Relaxed structures: Fm-3m NaBr(100) on P3121 Se(10-10)

5 cells of NaBr(100) on 4 of Se(10-10), with [011] along [1-210]; the film is strained by +3.5% and −3.4% in the plane and +0.1% along its normal. The learned potential PET-MAD placed the film on the substrate, for up to three pairs of terminations. DFT then relaxed up to 6 Å on each side of the interface, with the rest of the substrate held and the rest of the film rigid, and the same atoms of each slab alone.

The interface (35 Br, 35 Na and 72 Se atoms), relaxed in r2SCAN+rVV10:
142
Lattice="4.312 0 0 0 20.1249 0 0 0 56" pbc="T T F"
Se 2.602 4.926 7.332
Se 2.602 9.957 7.332
Se 2.602 14.988 7.332
Se 2.602 20.019 7.332
Se 1.185 1.598 8.111
Se 1.185 6.629 8.111
Se 1.185 11.66 8.111
Se 1.185 16.691 8.111
Se 2.619 3.26 9.027
Se 2.619 8.291 9.027
Se 2.619 13.322 9.027
Se 2.619 18.353 9.027
Se 0.456 5.018 11.212
Se 0.456 10.05 11.212
Se 0.456 15.081 11.212
Se 0.456 20.112 11.212
Se 3.33 1.677 12.056
Se 3.33 6.708 12.056
Se 3.33 11.739 12.056
Se 3.33 16.771 12.056
Se 0.491 3.354 12.907
Se 0.491 8.385 12.907
Se 0.491 13.417 12.907
Se 0.491 18.448 12.907
Se 2.647 0 14.94
Se 2.647 5.031 14.94
Se 2.647 10.062 14.94
Se 2.647 15.094 14.94
Se 1.174 1.677 15.791
Se 1.174 6.708 15.791
Se 1.174 11.739 15.791
Se 1.174 16.771 15.791
Se 2.647 3.354 16.642
Se 2.647 8.385 16.642
Se 2.647 13.417 16.642
Se 2.647 18.448 16.642
Se 0.491 0 18.674
Se 0.491 5.031 18.674
Se 0.491 10.062 18.674
Se 0.491 15.094 18.674
Se 3.33 1.677 19.525
Se 3.33 6.708 19.525
Se 3.33 11.739 19.525
Se 3.33 16.771 19.525
Se 0.491 3.354 20.376
Se 0.491 8.385 20.376
Se 0.491 13.417 20.376
Se 0.491 18.448 20.376
Se 2.647 0 22.408
Se 2.647 5.031 22.408
Se 2.647 10.062 22.408
Se 2.647 15.094 22.408
Se 1.172 1.684 23.24
Se 1.173 6.715 23.24
Se 1.18 11.743 23.269
Se 1.175 16.77 23.275
Se 2.629 3.36 24.116
Se 2.636 8.389 24.111
Se 2.638 13.429 24.121
Se 2.627 18.459 24.126
Se 0.457 5.117 26.146
Se 0.466 0.109 26.174
Se 0.443 10.095 26.197
Se 0.459 15.145 26.28
Se 3.329 6.755 27.091
Se 3.292 11.756 27.067
Se 3.364 1.773 27.156
Se 3.332 16.847 27.173
Se 0.521 3.49 27.884
Se 0.479 8.439 27.907
Se 0.432 13.431 27.92
Se 0.485 18.579 27.88
Br 1.597 6.629 30.801
Br 1.603 10.719 30.791
Br 1.695 2.552 30.926
Na 3.785 4.617 30.884
Na 3.735 8.698 30.911
Br 1.702 14.741 30.924
Na 3.867 0.56 30.956
Na 3.784 12.72 30.971
Na 3.862 16.692 30.999
Br 1.753 18.692 31.01
Br 3.81 4.633 33.836
Na 1.645 6.635 33.809
Br 3.797 8.656 33.83
Na 1.648 10.668 33.812
Br 3.837 0.604 33.886
Na 1.668 2.611 33.865
Br 3.816 12.673 33.867
Na 1.673 14.697 33.87
Br 3.841 16.697 33.903
Na 1.685 18.717 33.907
Na 3.82 0.604 36.809
Br 1.664 2.616 36.809
Na 3.82 4.629 36.809
Br 1.664 6.641 36.809
Na 3.82 8.654 36.809
Br 1.664 10.666 36.809
Na 3.82 12.679 36.809
Br 1.664 14.691 36.809
Na 3.82 16.704 36.809
Br 1.664 18.716 36.809
Br 3.82 0.604 39.759
Na 1.664 2.616 39.759
Br 3.82 4.629 39.759
Na 1.664 6.641 39.759
Br 3.82 8.654 39.759
Na 1.664 10.666 39.759
Br 3.82 12.679 39.759
Na 1.664 14.691 39.759
Br 3.82 16.704 39.759
Na 1.664 18.716 39.759
Na 3.82 0.604 42.708
Br 1.664 2.616 42.708
Na 3.82 4.629 42.708
Br 1.664 6.641 42.708
Na 3.82 8.654 42.708
Br 1.664 10.666 42.708
Na 3.82 12.679 42.708
Br 1.664 14.691 42.708
Na 3.82 16.704 42.708
Br 1.664 18.716 42.708
Br 3.821 0.601 45.638
Br 3.821 4.625 45.638
Br 3.821 8.65 45.638
Br 3.821 12.675 45.638
Br 3.821 16.7 45.638
Na 1.674 2.619 45.677
Na 1.674 6.644 45.677
Na 1.674 10.669 45.677
Na 1.674 14.694 45.677
Na 1.674 18.719 45.677
Na 3.823 0.601 48.535
Na 3.823 4.626 48.535
Na 3.823 8.651 48.535
Na 3.823 12.676 48.535
Na 3.823 16.701 48.535
Br 1.666 2.611 48.666
Br 1.666 6.636 48.666
Br 1.666 10.661 48.666
Br 1.666 14.686 48.666
Br 1.666 18.711 48.666

The strained slab of Fm-3m NaBr(100) alone (35 Br and 35 Na atoms), relaxed in r2SCAN+rVV10:
70
Lattice="4.312 0 0 0 20.1249 0 0 0 32" pbc="T T F"
Br 1.665 2.617 7.095
Br 1.666 6.642 7.097
Br 1.669 10.667 7.099
Br 1.666 14.691 7.095
Br 1.666 18.716 7.097
Na 3.824 0.605 7.229
Na 3.818 4.634 7.227
Na 3.824 8.655 7.239
Na 3.825 12.68 7.229
Na 3.824 16.706 7.227
Br 3.822 0.603 10.116
Na 1.665 2.616 10.069
Br 3.818 4.628 10.118
Na 1.663 6.644 10.073
Br 3.82 8.653 10.116
Na 1.667 10.666 10.071
Br 3.822 12.678 10.118
Na 1.664 14.69 10.072
Br 3.819 16.701 10.119
Na 1.664 18.713 10.074
Na 3.821 0.607 13.049
Br 1.666 2.62 13.049
Na 3.821 4.632 13.049
Br 1.666 6.645 13.049
Na 3.821 8.657 13.049
Br 1.666 10.67 13.049
Na 3.821 12.682 13.049
Br 1.666 14.695 13.049
Na 3.821 16.707 13.049
Br 1.666 18.72 13.049
Br 3.821 0.607 15.998
Na 1.666 2.62 15.998
Br 3.821 4.632 15.998
Na 1.666 6.645 15.998
Br 3.821 8.657 15.998
Na 1.666 10.67 15.998
Br 3.821 12.682 15.998
Na 1.666 14.695 15.998
Br 3.821 16.707 15.998
Na 1.666 18.72 15.998
Na 3.821 0.607 18.947
Br 1.666 2.62 18.947
Na 3.821 4.632 18.947
Br 1.666 6.645 18.947
Na 3.821 8.657 18.947
Br 1.666 10.67 18.947
Na 3.821 12.682 18.947
Br 1.666 14.695 18.947
Na 3.821 16.707 18.947
Br 1.666 18.72 18.947
Br 3.822 0.604 21.877
Na 1.675 2.622 21.917
Br 3.822 4.629 21.877
Na 1.675 6.647 21.917
Br 3.822 8.654 21.877
Na 1.675 10.672 21.917
Br 3.822 12.679 21.877
Na 1.675 14.697 21.917
Br 3.822 16.704 21.877
Na 1.675 18.722 21.917
Na 3.825 0.605 24.774
Na 3.825 4.63 24.774
Na 3.825 8.655 24.774
Na 3.825 12.68 24.774
Na 3.825 16.705 24.774
Br 1.667 2.615 24.905
Br 1.667 6.64 24.905
Br 1.667 10.665 24.905
Br 1.667 14.69 24.905
Br 1.667 18.715 24.905
